Relaxed structures from a DFT study of Al(CH3)2ClI adsorbed on Al-terminated θ-CuAl2(001)

They can include metastable forms and reference structures, such as a clean host or a free molecule. Learned potentials proposed many of the starting structures, and made any amorphous part.

A slab (Al65C2ClCu24H6I), relaxed in rev-vdW-DF2 with the first 48 atoms held:
99
Lattice="12.0884 0 0 0 12.0884 0 0 0 27.5" pbc="T T F"
Al 3.979 0.957 6
Al 10.023 0.957 6
Al 0.957 2.065 6
Al 7.001 2.065 6
Al 5.088 3.979 6
Al 11.132 3.979 6
Al 2.065 5.088 6
Al 8.11 5.088 6
Al 3.979 7.001 6
Al 10.023 7.001 6
Al 0.957 8.11 6
Al 7.001 8.11 6
Al 5.088 10.023 6
Al 11.132 10.023 6
Al 2.065 11.132 6
Al 8.11 11.132 6
Cu 0 0 7.218
Cu 6.044 0 7.218
Cu 3.022 3.022 7.218
Cu 9.066 3.022 7.218
Cu 0 6.044 7.218
Cu 6.044 6.044 7.218
Cu 3.022 9.066 7.218
Cu 9.066 9.066 7.218
Al 2.065 0.957 8.435
Al 8.11 0.957 8.435
Al 5.088 2.065 8.435
Al 11.132 2.065 8.435
Al 0.957 3.979 8.435
Al 7.001 3.979 8.435
Al 3.979 5.088 8.435
Al 10.023 5.088 8.435
Al 2.065 7.001 8.435
Al 8.11 7.001 8.435
Al 5.088 8.11 8.435
Al 11.132 8.11 8.435
Al 0.957 10.023 8.435
Al 7.001 10.023 8.435
Al 3.979 11.132 8.435
Al 10.023 11.132 8.435
Cu 0 0 9.653
Cu 6.044 0 9.653
Cu 3.022 3.022 9.653
Cu 9.066 3.022 9.653
Cu 0 6.044 9.653
Cu 6.044 6.044 9.653
Cu 3.022 9.066 9.653
Cu 9.066 9.066 9.653
Al 10.006 0.947 10.803
Al 3.962 0.954 10.815
Al 0.936 2.094 10.805
Al 6.969 2.095 10.804
Al 5.07 3.996 10.826
Al 11.146 3.982 10.819
Al 8.109 5.107 10.817
Al 10.011 6.982 10.81
Al 0.968 8.098 10.826
Al 6.973 8.13 10.804
Al 5.086 10.011 10.813
Al 11.148 10.003 10.794
Al 2.087 11.142 10.811
Al 8.111 11.14 10.814
Al 2.069 5.102 10.859
Al 3.964 6.999 10.872
Cu 6.035 0.029 12.114
Cu 12.087 0.009 12.109
Cu 2.981 3.035 12.122
Cu 9.034 3.035 12.116
Cu 6.022 6.083 12.126
Cu 9.052 9.07 12.109
Cu 0.033 6.048 12.164
Cu 3.016 9.029 12.162
Al 11.156 2.122 13.023
Al 6.934 9.992 13.048
Al 2.1 0.921 13.094
Al 8.145 0.921 13.08
Al 5.084 2.115 13.104
Al 6.941 3.976 13.101
Al 9.993 5.117 13.108
Al 3.886 5.154 13.06
Al 8.133 6.975 13.093
Al 11.123 8.156 13.068
Al 0.9 10.019 13.057
Al 3.961 11.151 13.107
Al 9.997 11.157 13.088
Al 0.938 3.975 13.246
Al 5.093 8.137 13.255
Al 1.888 7.168 13.419
Al 3.297 6.018 15.508
Cl 4.845 7.892 15.541
H 0.635 7.277 15.598
C 1.718 7.472 15.639
H 1.922 8.551 15.57
I 0.984 4.055 15.921
H 1.966 7.223 16.695
H 4.034 4.073 17.045
C 4.097 5.168 17.101
H 5.154 5.459 17.201
H 3.568 5.484 18.015

A slab (Al65C2ClCu24H6I), relaxed in rev-vdW-DF2 with the first 48 atoms held:
99
Lattice="12.0884 0 0 0 12.0884 0 0 0 27.5" pbc="T T F"
Al 3.979 0.957 6
Al 10.023 0.957 6
Al 0.957 2.065 6
Al 7.001 2.065 6
Al 5.088 3.979 6
Al 11.132 3.979 6
Al 2.065 5.088 6
Al 8.11 5.088 6
Al 3.979 7.001 6
Al 10.023 7.001 6
Al 0.957 8.11 6
Al 7.001 8.11 6
Al 5.088 10.023 6
Al 11.132 10.023 6
Al 2.065 11.132 6
Al 8.11 11.132 6
Cu 0 0 7.218
Cu 6.044 0 7.218
Cu 3.022 3.022 7.218
Cu 9.066 3.022 7.218
Cu 0 6.044 7.218
Cu 6.044 6.044 7.218
Cu 3.022 9.066 7.218
Cu 9.066 9.066 7.218
Al 2.065 0.957 8.435
Al 8.11 0.957 8.435
Al 5.088 2.065 8.435
Al 11.132 2.065 8.435
Al 0.957 3.979 8.435
Al 7.001 3.979 8.435
Al 3.979 5.088 8.435
Al 10.023 5.088 8.435
Al 2.065 7.001 8.435
Al 8.11 7.001 8.435
Al 5.088 8.11 8.435
Al 11.132 8.11 8.435
Al 0.957 10.023 8.435
Al 7.001 10.023 8.435
Al 3.979 11.132 8.435
Al 10.023 11.132 8.435
Cu 0 0 9.653
Cu 6.044 0 9.653
Cu 3.022 3.022 9.653
Cu 9.066 3.022 9.653
Cu 0 6.044 9.653
Cu 6.044 6.044 9.653
Cu 3.022 9.066 9.653
Cu 9.066 9.066 9.653
Al 3.952 0.942 10.802
Al 10.015 0.963 10.813
Al 0.92 2.074 10.789
Al 5.108 3.958 10.793
Al 11.125 3.956 10.797
Al 2.065 5.09 10.834
Al 8.123 5.088 10.818
Al 3.964 6.986 10.814
Al 10.013 6.983 10.811
Al 0.946 8.118 10.812
Al 6.993 8.13 10.814
Al 5.1 10.021 10.818
Al 11.138 10.013 10.821
Al 2.063 11.14 10.814
Al 8.124 11.165 10.784
Al 7.008 2.055 10.852
Cu 6.035 0.022 12.128
Cu 12.055 -0.001 12.125
Cu 2.982 3.026 12.119
Cu 0.003 6.028 12.128
Cu 6.05 6.064 12.119
Cu 3.026 9.068 12.125
Cu 9.073 9.066 12.118
Cu 9.05 2.981 12.168
Al 0.789 3.827 13.023
Al 9.877 11.242 13.013
Al 2.05 0.934 13.097
Al 5.074 2.126 13.066
Al 6.944 3.972 13.085
Al 3.969 5.102 13.1
Al 10.011 5.077 13.113
Al 2.112 6.959 13.095
Al 8.169 6.957 13.086
Al 11.17 8.132 13.096
Al 5.144 8.174 13.086
Al 0.929 9.997 13.106
Al 7 10.037 13.1
Al 3.926 11.181 13.089
Al 8.001 0.992 13.33
Al 11.016 1.936 13.328
Cl 7.419 1.22 15.666
H 9.966 10.257 15.694
I 11.162 1.663 16.131
H 8.31 9.956 16.264
C 9.269 10.433 16.529
Al 9.032 0.238 16.999
H 9.673 9.892 17.402
C 8.642 0.875 18.806
H 8.524 1.968 18.846
H 7.711 0.425 19.185
H 9.447 0.6 19.506

A slab (Al65C2ClCu24H6I), relaxed in rev-vdW-DF2 with the first 48 atoms held:
99
Lattice="12.0884 0 0 0 12.0884 0 0 0 27.5" pbc="T T F"
Al 3.979 0.957 6
Al 10.023 0.957 6
Al 0.957 2.065 6
Al 7.001 2.065 6
Al 5.088 3.979 6
Al 11.132 3.979 6
Al 2.065 5.088 6
Al 8.11 5.088 6
Al 3.979 7.001 6
Al 10.023 7.001 6
Al 0.957 8.11 6
Al 7.001 8.11 6
Al 5.088 10.023 6
Al 11.132 10.023 6
Al 2.065 11.132 6
Al 8.11 11.132 6
Cu 0 0 7.218
Cu 6.044 0 7.218
Cu 3.022 3.022 7.218
Cu 9.066 3.022 7.218
Cu 0 6.044 7.218
Cu 6.044 6.044 7.218
Cu 3.022 9.066 7.218
Cu 9.066 9.066 7.218
Al 2.065 0.957 8.435
Al 8.11 0.957 8.435
Al 5.088 2.065 8.435
Al 11.132 2.065 8.435
Al 0.957 3.979 8.435
Al 7.001 3.979 8.435
Al 3.979 5.088 8.435
Al 10.023 5.088 8.435
Al 2.065 7.001 8.435
Al 8.11 7.001 8.435
Al 5.088 8.11 8.435
Al 11.132 8.11 8.435
Al 0.957 10.023 8.435
Al 7.001 10.023 8.435
Al 3.979 11.132 8.435
Al 10.023 11.132 8.435
Cu 0 0 9.653
Cu 6.044 0 9.653
Cu 3.022 3.022 9.653
Cu 9.066 3.022 9.653
Cu 0 6.044 9.653
Cu 6.044 6.044 9.653
Cu 3.022 9.066 9.653
Cu 9.066 9.066 9.653
Al 3.971 0.959 10.815
Al 10.023 0.956 10.836
Al 0.95 2.1 10.788
Al 6.994 2.076 10.81
Al 5.099 3.971 10.82
Al 11.156 3.984 10.793
Al 2.058 5.093 10.815
Al 8.129 5.097 10.809
Al 3.944 6.987 10.785
Al 10.024 6.987 10.818
Al 0.964 8.105 10.847
Al 6.981 8.117 10.817
Al 5.092 10.009 10.815
Al 11.152 10.005 10.793
Al 8.126 11.145 10.813
Al 2.079 11.158 10.801
Cu 12.085 0.04 12.12
Cu 9.087 3.016 12.127
Cu 3.023 3.055 12.133
Cu 6.047 6.039 12.121
Cu 3.003 9.079 12.12
Cu 9.049 9.057 12.121
Cu 6.045 12.083 12.123
Cu 0.043 6.057 12.167
Al 11.296 2.244 13.021
Al 3.874 5.231 13.007
Al 8.153 0.907 13.094
Al 2.091 0.964 13.093
Al 5.122 2.092 13.1
Al 6.984 3.941 13.095
Al 10.041 5.091 13.115
Al 8.163 6.934 13.085
Al 5.072 8.116 13.103
Al 11.145 8.166 13.087
Al 0.903 10.036 13.07
Al 6.94 9.968 13.086
Al 10.011 11.138 13.103
Al 3.935 11.178 13.091
Al 1.099 4.105 13.348
Al 2.033 7.112 13.312
H 4.897 5.731 15.625
Cl 1.296 4.016 15.754
I 1.812 7.769 16.055
H 4.769 4.06 16.226
C 4.565 5.115 16.477
Al 2.689 5.386 16.991
H 5.213 5.378 17.331
C 2.032 5.231 18.826
H 0.946 5.39 18.897
H 2.25 4.231 19.233
H 2.521 5.967 19.485

A slab (Al65C2ClCu24H6I), relaxed in rev-vdW-DF2 with the first 48 atoms held:
99
Lattice="12.0884 0 0 0 12.0884 0 0 0 27.5" pbc="T T F"
Al 3.979 0.957 6
Al 10.023 0.957 6
Al 0.957 2.065 6
Al 7.001 2.065 6
Al 5.088 3.979 6
Al 11.132 3.979 6
Al 2.065 5.088 6
Al 8.11 5.088 6
Al 3.979 7.001 6
Al 10.023 7.001 6
Al 0.957 8.11 6
Al 7.001 8.11 6
Al 5.088 10.023 6
Al 11.132 10.023 6
Al 2.065 11.132 6
Al 8.11 11.132 6
Cu 0 0 7.218
Cu 6.044 0 7.218
Cu 3.022 3.022 7.218
Cu 9.066 3.022 7.218
Cu 0 6.044 7.218
Cu 6.044 6.044 7.218
Cu 3.022 9.066 7.218
Cu 9.066 9.066 7.218
Al 2.065 0.957 8.435
Al 8.11 0.957 8.435
Al 5.088 2.065 8.435
Al 11.132 2.065 8.435
Al 0.957 3.979 8.435
Al 7.001 3.979 8.435
Al 3.979 5.088 8.435
Al 10.023 5.088 8.435
Al 2.065 7.001 8.435
Al 8.11 7.001 8.435
Al 5.088 8.11 8.435
Al 11.132 8.11 8.435
Al 0.957 10.023 8.435
Al 7.001 10.023 8.435
Al 3.979 11.132 8.435
Al 10.023 11.132 8.435
Cu 0 0 9.653
Cu 6.044 0 9.653
Cu 3.022 3.022 9.653
Cu 9.066 3.022 9.653
Cu 0 6.044 9.653
Cu 6.044 6.044 9.653
Cu 3.022 9.066 9.653
Cu 9.066 9.066 9.653
Al 3.971 0.959 10.815
Al 10.021 0.957 10.834
Al 0.949 2.102 10.789
Al 6.992 2.076 10.812
Al 5.098 3.973 10.821
Al 11.155 3.985 10.797
Al 2.059 5.095 10.813
Al 8.128 5.098 10.811
Al 3.945 6.987 10.784
Al 10.023 6.988 10.818
Al 6.98 8.118 10.814
Al 5.09 10.01 10.818
Al 11.153 10.003 10.793
Al 8.125 11.146 10.813
Al 2.08 11.158 10.802
Al 0.968 8.102 10.852
Cu 12.085 0.04 12.119
Cu 9.083 3.02 12.128
Cu 3.023 3.056 12.125
Cu 6.044 6.038 12.118
Cu 3.001 9.075 12.127
Cu 9.047 9.06 12.119
Cu 6.043 12.085 12.125
Cu 0.042 6.061 12.168
Al 11.284 2.234 13.023
Al 3.868 5.234 13.013
Al 8.152 0.91 13.095
Al 2.088 0.973 13.097
Al 5.114 2.093 13.106
Al 6.978 3.941 13.096
Al 10.033 5.1 13.113
Al 8.153 6.942 13.086
Al 5.075 8.111 13.1
Al 11.139 8.167 13.085
Al 0.897 10.037 13.066
Al 6.937 9.967 13.086
Al 10.008 11.142 13.1
Al 3.929 11.184 13.089
Al 1.087 4.095 13.329
Al 2.031 7.109 13.329
H 4.852 5.151 15.688
Cl 1.804 7.692 15.665
I 1.358 3.951 16.133
H 5.154 6.802 16.268
C 4.677 5.842 16.529
Al 2.785 6.08 16.999
H 5.22 5.432 17.397
C 2.15 6.474 18.806
H 1.059 6.608 18.845
H 2.613 7.4 19.186
H 2.413 5.666 19.506

A slab (Al65C2ClCu24H6I), relaxed in rev-vdW-DF2 with the first 48 atoms held:
99
Lattice="12.0884 0 0 0 12.0884 0 0 0 27.5" pbc="T T F"
Al 3.979 0.957 6
Al 10.023 0.957 6
Al 0.957 2.065 6
Al 7.001 2.065 6
Al 5.088 3.979 6
Al 11.132 3.979 6
Al 2.065 5.088 6
Al 8.11 5.088 6
Al 3.979 7.001 6
Al 10.023 7.001 6
Al 0.957 8.11 6
Al 7.001 8.11 6
Al 5.088 10.023 6
Al 11.132 10.023 6
Al 2.065 11.132 6
Al 8.11 11.132 6
Cu 0 0 7.218
Cu 6.044 0 7.218
Cu 3.022 3.022 7.218
Cu 9.066 3.022 7.218
Cu 0 6.044 7.218
Cu 6.044 6.044 7.218
Cu 3.022 9.066 7.218
Cu 9.066 9.066 7.218
Al 2.065 0.957 8.435
Al 8.11 0.957 8.435
Al 5.088 2.065 8.435
Al 11.132 2.065 8.435
Al 0.957 3.979 8.435
Al 7.001 3.979 8.435
Al 3.979 5.088 8.435
Al 10.023 5.088 8.435
Al 2.065 7.001 8.435
Al 8.11 7.001 8.435
Al 5.088 8.11 8.435
Al 11.132 8.11 8.435
Al 0.957 10.023 8.435
Al 7.001 10.023 8.435
Al 3.979 11.132 8.435
Al 10.023 11.132 8.435
Cu 0 0 9.653
Cu 6.044 0 9.653
Cu 3.022 3.022 9.653
Cu 9.066 3.022 9.653
Cu 0 6.044 9.653
Cu 6.044 6.044 9.653
Cu 3.022 9.066 9.653
Cu 9.066 9.066 9.653
Al 3.97 0.961 10.815
Al 10.02 0.953 10.831
Al 0.948 2.102 10.793
Al 6.988 2.079 10.812
Al 5.091 3.977 10.824
Al 11.155 3.983 10.792
Al 2.059 5.093 10.828
Al 8.129 5.098 10.805
Al 3.945 6.983 10.788
Al 10.025 6.987 10.82
Al 0.97 8.104 10.85
Al 6.983 8.117 10.817
Al 5.093 10.009 10.815
Al 11.155 10.005 10.791
Al 8.124 11.144 10.813
Al 2.082 11.159 10.799
Cu 6.042 -0.001 12.124
Cu 12.085 0.043 12.118
Cu 9.076 3.01 12.122
Cu 3.016 3.057 12.13
Cu 6.047 6.04 12.12
Cu 3.005 9.075 12.122
Cu 9.049 9.058 12.122
Cu 0.04 6.066 12.179
Al 11.269 2.227 13.029
Al 3.884 5.222 13.039
Al 8.155 0.901 13.09
Al 2.092 0.964 13.092
Al 5.114 2.099 13.102
Al 6.981 3.943 13.095
Al 10.029 5.08 13.1
Al 8.163 6.932 13.081
Al 5.078 8.113 13.1
Al 11.157 8.192 13.072
Al 6.938 9.97 13.086
Al 0.915 10.052 13.074
Al 10.016 11.136 13.103
Al 3.935 11.178 13.089
Al 1.062 4.082 13.331
Al 2.044 7.106 13.319
H 10.798 6.454 15.623
Cl 2.027 7.789 15.658
I 1.633 4.007 16.105
C 11.032 6.647 16.683
H 10.711 7.678 16.908
Al 0.847 6.409 17.076
H 10.406 5.966 17.282
H 2.778 6.428 18.784
C 1.69 6.588 18.829
H 1.519 7.594 19.244
H 1.276 5.862 19.547
